Relaxed structures: Fm-3m LiCl(100) on Cmc21 Rb2Se3(010)

5 cells of LiCl(100) on 1 of Rb2Se3(010), with [031] along [100]; the film is strained by −1.9% and −2.8% in the plane and +1.9% along its normal. The learned potential PET-MAD placed the film on the substrate, for up to three pairs of terminations. DFT then relaxed up to 6 Å on each side of the interface, with the rest of the substrate held and the rest of the film rigid, and the same atoms of each slab alone.

The interface (40 Cl, 40 Li, 20 Rb and 30 Se atoms), relaxed in r2SCAN+rVV10:
130
Lattice="7.8077 0 0 0 7.8804 0 0 0 60.48" pbc="T T F"
Rb 3.898 7.725 7.267
Rb 7.802 2.422 7.351
Se 1.888 5.146 8.002
Se 5.915 5.154 8
Se 0.001 6.529 8.473
Se 3.9 2.616 9.339
Se 2.006 1.231 9.844
Se 5.792 1.229 9.85
Rb 3.905 6.131 10.634
Rb 7.804 3.982 10.833
Rb 0 0 12.505
Rb 3.904 2.221 12.724
Se 2.034 5.165 13.43
Se 5.774 5.165 13.43
Se 3.904 6.556 13.959
Se 0 2.616 14.776
Se 1.87 1.224 15.305
Se 5.938 1.224 15.305
Rb 0 6.161 16.01
Rb 3.904 3.94 16.23
Rb 3.904 0 17.914
Rb 0 2.221 18.133
Se 1.87 5.165 18.839
Se 5.938 5.165 18.839
Se 0 6.556 19.368
Se 3.904 2.616 20.184
Se 2.034 1.224 20.713
Se 5.774 1.224 20.713
Rb 3.904 6.161 21.419
Rb 0 3.94 21.638
Rb 0 0 23.323
Rb 3.904 2.221 23.542
Se 2.034 5.165 24.248
Se 5.774 5.165 24.248
Se 3.904 6.556 24.777
Se 0 2.616 25.594
Se 1.87 1.224 26.122
Se 5.938 1.224 26.122
Rb 0 6.161 26.828
Rb 3.904 3.94 27.047
Rb 3.901 0.049 28.778
Rb 0.023 2.164 28.957
Se 5.91 5.149 29.621
Se 1.858 5.163 29.657
Se 7.772 6.552 30.157
Se 3.909 2.516 31.215
Se 5.806 1.117 31.568
Se 1.997 1.156 31.708
Rb 3.897 6.162 32.209
Rb 7.762 3.885 32.257
Li 1.958 1.13 34.324
Cl 5.818 5.036 34.881
Cl 1.132 6.556 34.879
Li 5.026 2.595 34.996
Cl 2.694 3.513 34.978
Cl 4.227 0.257 35.065
Cl 7.423 1.936 35.066
Li 6.624 7.475 35.074
Li 0.388 4.272 35.421
Li 3.432 5.816 35.408
Li 4.229 0.344 37.597
Li 7.412 1.855 37.597
Cl 5.056 2.685 37.626
Li 2.708 3.381 37.622
Cl 6.593 7.38 37.623
Cl 1.915 1.091 37.716
Cl 0.361 4.274 37.73
Li 5.816 5.029 37.7
Cl 3.47 5.806 37.725
Li 1.132 6.685 37.681
Cl 4.26 0.306 40.267
Li 1.917 1.094 40.267
Cl 7.383 1.882 40.267
Li 5.04 2.67 40.267
Cl 2.698 3.458 40.267
Li 0.356 4.246 40.267
Cl 5.821 5.034 40.267
Li 3.479 5.822 40.267
Cl 1.137 6.61 40.267
Li 6.602 7.398 40.267
Li 4.26 0.306 42.856
Cl 1.917 1.094 42.856
Li 7.383 1.882 42.856
Cl 5.04 2.67 42.856
Li 2.698 3.458 42.856
Cl 0.356 4.246 42.856
Li 5.821 5.034 42.856
Cl 3.479 5.822 42.856
Li 1.137 6.61 42.856
Cl 6.602 7.398 42.856
Cl 4.26 0.306 45.445
Li 1.917 1.094 45.445
Cl 7.383 1.882 45.445
Li 5.04 2.67 45.445
Cl 2.698 3.458 45.445
Li 0.356 4.246 45.445
Cl 5.821 5.034 45.445
Li 3.479 5.822 45.445
Cl 1.137 6.61 45.445
Li 6.602 7.398 45.445
Li 4.26 0.306 48.034
Cl 1.917 1.094 48.034
Li 7.383 1.882 48.034
Cl 5.04 2.67 48.034
Li 2.698 3.458 48.034
Cl 0.356 4.246 48.034
Li 5.821 5.034 48.034
Cl 3.479 5.822 48.034
Li 1.137 6.61 48.034
Cl 6.602 7.398 48.034
Cl 4.259 0.304 50.593
Cl 7.382 1.88 50.593
Cl 2.698 3.456 50.593
Cl 5.821 5.032 50.593
Cl 1.136 6.608 50.593
Li 1.924 1.097 50.659
Li 5.047 2.673 50.659
Li 0.362 4.249 50.659
Li 3.485 5.826 50.659
Li 6.608 7.402 50.659
Li 4.262 0.306 53.045
Li 7.385 1.883 53.045
Li 2.701 3.459 53.045
Li 5.824 5.035 53.045
Li 1.139 6.611 53.045
Cl 1.918 1.092 53.231
Cl 5.042 2.668 53.231
Cl 0.357 4.244 53.231
Cl 3.48 5.82 53.231
Cl 6.603 7.396 53.231

The strained slab of Fm-3m LiCl(100) alone (40 Cl and 40 Li atoms), relaxed in r2SCAN+rVV10:
80
Lattice="7.8077 0 0 0 7.8804 0 0 0 32" pbc="T T F"
Cl 4.264 0.296 6.914
Cl 7.385 1.88 6.917
Cl 2.7 3.448 6.917
Cl 5.817 5.03 6.92
Cl 1.136 6.601 6.915
Li 1.921 1.09 7.109
Li 5.038 2.668 7.113
Li 0.356 4.238 7.117
Li 3.48 5.815 7.114
Li 6.599 7.397 7.112
Li 4.267 0.307 9.484
Li 7.378 1.882 9.475
Li 2.696 3.447 9.476
Li 5.82 5.037 9.473
Li 1.145 6.607 9.471
Cl 1.924 1.09 9.557
Cl 5.041 2.665 9.559
Cl 0.356 4.241 9.557
Cl 3.474 5.814 9.56
Cl 6.606 7.395 9.559
Cl 4.261 0.302 12.122
Li 1.918 1.09 12.122
Cl 7.384 1.878 12.122
Li 5.041 2.666 12.122
Cl 2.699 3.454 12.122
Li 0.357 4.242 12.122
Cl 5.822 5.03 12.122
Li 3.48 5.819 12.122
Cl 1.137 6.607 12.122
Li 6.603 7.394 12.122
Li 4.261 0.302 14.711
Cl 1.918 1.09 14.711
Li 7.384 1.878 14.711
Cl 5.041 2.666 14.711
Li 2.699 3.454 14.711
Cl 0.357 4.242 14.711
Li 5.822 5.03 14.711
Cl 3.48 5.819 14.711
Li 1.137 6.607 14.711
Cl 6.603 7.394 14.711
Cl 4.261 0.302 17.3
Li 1.918 1.09 17.3
Cl 7.384 1.878 17.3
Li 5.041 2.666 17.3
Cl 2.699 3.454 17.3
Li 0.357 4.242 17.3
Cl 5.822 5.03 17.3
Li 3.48 5.819 17.3
Cl 1.137 6.607 17.3
Li 6.603 7.394 17.3
Li 4.261 0.302 19.889
Cl 1.918 1.09 19.889
Li 7.384 1.878 19.889
Cl 5.041 2.666 19.889
Li 2.699 3.454 19.889
Cl 0.357 4.242 19.889
Li 5.822 5.03 19.889
Cl 3.48 5.819 19.889
Li 1.137 6.607 19.889
Cl 6.603 7.394 19.889
Cl 4.26 0.3 22.448
Cl 7.383 1.876 22.448
Cl 2.699 3.452 22.448
Cl 5.822 5.028 22.448
Cl 1.137 6.604 22.448
Li 1.925 1.093 22.515
Li 5.048 2.669 22.515
Li 0.363 4.245 22.515
Li 3.486 5.822 22.515
Li 6.609 7.398 22.515
Li 4.263 0.303 24.901
Li 7.386 1.879 24.901
Li 2.702 3.455 24.901
Li 5.825 5.031 24.901
Li 1.14 6.607 24.901
Cl 1.919 1.088 25.086
Cl 5.043 2.664 25.086
Cl 0.358 4.24 25.086
Cl 3.481 5.816 25.086
Cl 6.604 7.392 25.086
